Relaxed crystal structures

Mg4Co8Si16O39(OCN)F9 (P1), relaxed in r2SCAN+U+rVV10:
{"group": "P1", "cell": {"a": 10.606, "b": 10.595, "c": 10.154, "alpha": 80.19, "beta": 110.23, "gamma": 120.09}, "sites": [["Mg", "1a", 0.0011, 0.0008, 0], ["Mg", "1a", 0.4997, -0.0001, -0.0009], ["Mg", "1a", 0.0004, 0.5015, -0.0024], ["Mg", "1a", 0.4982, 0.4978, 0.0003], ["Co", "1a", 0.1656, 0.333, -0.0043], ["Co", "1a", 0.6659, 0.3352, 0.0015], ["Co", "1a", 0.1643, 0.8352, -0.0029], ["Co", "1a", 0.6676, 0.8339, 0.0051], ["Co", "1a", 0.3349, 0.1633, -0.0021], ["Co", "1a", 0.8311, 0.1644, -0.0052], ["Co", "1a", 0.3342, 0.6649, 0.0002], ["Co", "1a", 0.8366, 0.6645, 0.004], ["Si", "1a", 0.1326, 0.3337, 0.398], ["Si", "1a", 0.5934, 0.3301, 0.2871], ["Si", "1a", 0.0981, 0.835, 0.2874], ["Si", "1a", 0.5936, 0.8347, 0.2867], ["Si", "1a", 0.4289, -0.0011, 0.2882], ["Si", "1a", 0.931, 0.004, 0.2871], ["Si", "1a", 0.4244, 0.4968, 0.2865], ["Si", "1a", 0.9314, 0.4974, 0.2883], ["Si", "1a", 0.9055, 0.6671, 0.7106], ["Si", "1a", 0.4069, 0.6664, 0.7138], ["Si", "1a", 0.9048, 0.1657, 0.7109], ["Si", "1a", 0.4066, 0.1666, 0.7119], ["Si", "1a", 0.5713, -0.001, 0.712], ["Si", "1a", 0.0723, 0.0011, 0.711], ["Si", "1a", 0.5734, 0.5011, 0.714], ["Si", "1a", 0.0719, 0.5004, 0.7122], ["O", "1a", 0.5353, 0.3315, 0.1148], ["O", "1a", 0.0411, 0.8369, 0.1153], ["O", "1a", 0.5358, 0.8366, 0.1147], ["O", "1a", 0.3737, 0.9982, 0.1163], ["O", "1a", 0.877, 0.0047, 0.1153], ["O", "1a", 0.3684, 0.4952, 0.1145], ["O", "1a", 0.8775, 0.4953, 0.1166], ["O", "1a", 0.5254, 0.4123, 0.3404], ["O", "1a", 0.5316, 0.9173, 0.3463], ["O", "1a", 0.0347, 0.9221, 0.3404], ["O", "1a", 0.0345, 0.4184, 0.3523], ["O", "1a", 0.779, 0.4116, 0.3383], ["O", "1a", 0.2822, 0.9162, 0.3451], ["O", "1a", 0.7791, 0.9202, 0.338], ["O", "1a", 0.2812, 0.4154, 0.3458], ["O", "1a", 0.53, 0.1652, 0.3445], ["O", "1a", 0.5236, 0.666, 0.3373], ["O", "1a", 0.0325, 0.6667, 0.339], ["O", "1a", 0.0302, 0.167, 0.3475], ["O", "1a", 0.9626, 0.6656, 0.8834], ["O", "1a", 0.4653, 0.6646, 0.8864], ["O", "1a", 0.9628, 0.1639, 0.883], ["O", "1a", 0.4639, 0.1645, 0.884], ["O", "1a", 0.6255, -0.0017, 0.884], ["O", "1a", 0.1271, 0.0028, 0.8831], ["O", "1a", 0.6279, 0.5027, 0.8864], ["O", "1a", 0.1273, 0.5008, 0.8841], ["O", "1a", 0.4716, 0.584, 0.6569], ["O", "1a", 0.9694, 0.5823, 0.6557], ["O", "1a", 0.4692, 0.0817, 0.6553], ["O", "1a", 0.9669, 0.0806, 0.6537], ["O", "1a", 0.2218, 0.586, 0.6593], ["O", "1a", 0.7208, 0.585, 0.6581], ["O", "1a", 0.2214, 0.0833, 0.6571], ["O", "1a", 0.7199, 0.0837, 0.6574], ["O", "1a", 0.4713, 0.8323, 0.6572], ["O", "1a", 0.9727, 0.834, 0.657], ["O", "1a", 0.4753, 0.3339, 0.6591], ["O", "1a", 0.9696, 0.333, 0.6573], ["O", "1a", 0.794, 0.6669, 0.3834], ["F", "1a", 0.0307, 0.3371, 0.097], ["F", "1a", 0.1985, 0.1625, 0.1063], ["F", "1a", 0.6983, 0.1622, 0.1058], ["F", "1a", 0.197, 0.6622, 0.1063], ["F", "1a", 0.1903, 0.3335, 0.5629], ["F", "1a", 0.803, 0.8376, 0.8942], ["F", "1a", 0.3018, 0.8374, 0.8915], ["F", "1a", 0.8004, 0.3386, 0.89], ["F", "1a", 0.3034, 0.3369, 0.8905], ["N", "1a", 0.7115, 0.6658, 0.1333], ["C", "1a", 0.7541, 0.6665, 0.2616]]}

CsLiMg3Co8Si16O40F8 (C2), relaxed in r2SCAN+U+rVV10:
{"group": "C2", "cell": {"a": 10.53, "b": 18.285, "c": 10.327, "beta": 99.7}, "sites": [["Cs", "2a", 0, 0.0008, 0], ["Li", "2b", 0, 0.0832, 0.5], ["Mg", "4c", 0.2457, 0.001, 0.4989], ["Mg", "2b", 0, 0.7493, 0.5], ["Co", "2b", 0, 0.2474, 0.5], ["Co", "2b", 0, 0.9181, 0.5], ["Co", "2b", 0, 0.4156, 0.5], ["Co", "2b", 0, 0.5851, 0.5], ["Co", "4c", 0.2469, 0.1632, 0.5006], ["Co", "4c", 0.2501, 0.8338, 0.4995], ["Si", "4c", 0.291, 0.0833, 0.2302], ["Si", "4c", 0.2898, 0.9167, 0.2314], ["Si", "4c", 0.7896, 0.0834, 0.2329], ["Si", "4c", 0.7881, 0.917, 0.2312], ["Si", "4c", 0.0403, 0.1671, 0.2328], ["Si", "4c", 0.0387, 0.8327, 0.2317], ["Si", "4c", 0.5406, 0.1668, 0.2291], ["Si", "4c", 0.5389, 0.8324, 0.2297], ["O", "4c", 0.317, 0.0813, 0.3901], ["O", "4c", 0.3148, 0.9183, 0.3913], ["O", "4c", 0.8134, 0.0814, 0.3908], ["O", "4c", 0.814, 0.9178, 0.3911], ["O", "4c", 0.0679, 0.1679, 0.3914], ["O", "4c", 0.0638, 0.832, 0.3916], ["O", "4c", 0.5654, 0.1678, 0.3899], ["O", "4c", 0.5655, 0.8322, 0.3907], ["O", "4c", 0.2776, -0.0002, 0.1747], ["O", "4c", 0.7812, 0.0001, 0.1749], ["O", "4c", 0.0292, 0.2496, 0.1751], ["O", "4c", 0.0288, 0.7502, 0.1757], ["O", "4c", 0.1558, 0.1244, 0.1767], ["O", "4c", 0.1542, 0.8758, 0.1776], ["O", "4c", 0.4072, 0.1241, 0.1761], ["O", "4c", 0.4055, 0.8752, 0.1777], ["O", "4c", 0.6574, 0.1261, 0.1754], ["O", "4c", 0.6557, 0.8744, 0.1772], ["O", "4c", 0.9082, 0.123, 0.1774], ["O", "4c", 0.9064, 0.8766, 0.1771], ["F", "4c", 0.0708, -0.0008, 0.3957], ["F", "4c", 0.5726, -0.0002, 0.3994], ["F", "4c", 0.3211, 0.2492, 0.3994], ["F", "4c", 0.3136, 0.7505, 0.3913]]}

MgCo2Si4O10F2 (C2/m), relaxed in r2SCAN+U+rVV10:
{"group": "C2/m", "cell": {"a": 5.28, "b": 9.153, "c": 9.434, "beta": 101.92}, "sites": [["Mg", "2a", 0, 0, 0], ["Co", "4g", 0, 0.3306, 0], ["Si", "8j", 0.2224, 0.3342, 0.7031], ["O", "4i", 0.2775, 0, 0.3561], ["O", "8j", 0.0601, 0.2618, 0.3523], ["O", "8j", 0.21, 0.1632, 0.1193], ["F", "4i", 0.2835, 0, 0.8892]]}

MgCo2Si4O10F2 (P1), relaxed in r2SCAN+U+rVV10:
{"group": "P1", "cell": {"a": 5.277, "b": 5.287, "c": 9.442, "alpha": 85.98, "beta": 101.46, "gamma": 120.14}, "sites": [["Co", "1a", 0, 0, 0], ["Mg", "1a", 0.3325, 0.6673, -0.0003], ["Co", "1a", 0.6703, 0.3296, 0.0002], ["Si", "1a", 0.7844, 0.0213, 0.2968], ["Si", "1a", 0.216, 0.9768, 0.7034], ["Si", "1a", 0.1185, 0.6894, 0.2964], ["Si", "1a", 0.8833, 0.3102, 0.7033], ["O", "1a", 0.0526, 0.6777, 0.119], ["O", "1a", 0.9576, 0.3261, 0.8808], ["O", "1a", 0.7109, 0.0033, 0.1193], ["O", "1a", 0.2851, 0.9864, 0.8808], ["O", "1a", -0.0047, 0.881, 0.3531], ["O", "1a", 1.0061, 0.1181, 0.6467], ["O", "1a", 0.4741, 0.8395, 0.355], ["O", "1a", 0.5275, 0.1599, 0.6466], ["O", "1a", 0.9518, 0.3593, 0.3518], ["O", "1a", 0.0478, 0.6395, 0.6465], ["F", "1a", 0.3828, 0.3566, 0.1134], ["F", "1a", 0.6076, 0.6531, 0.8866]]}
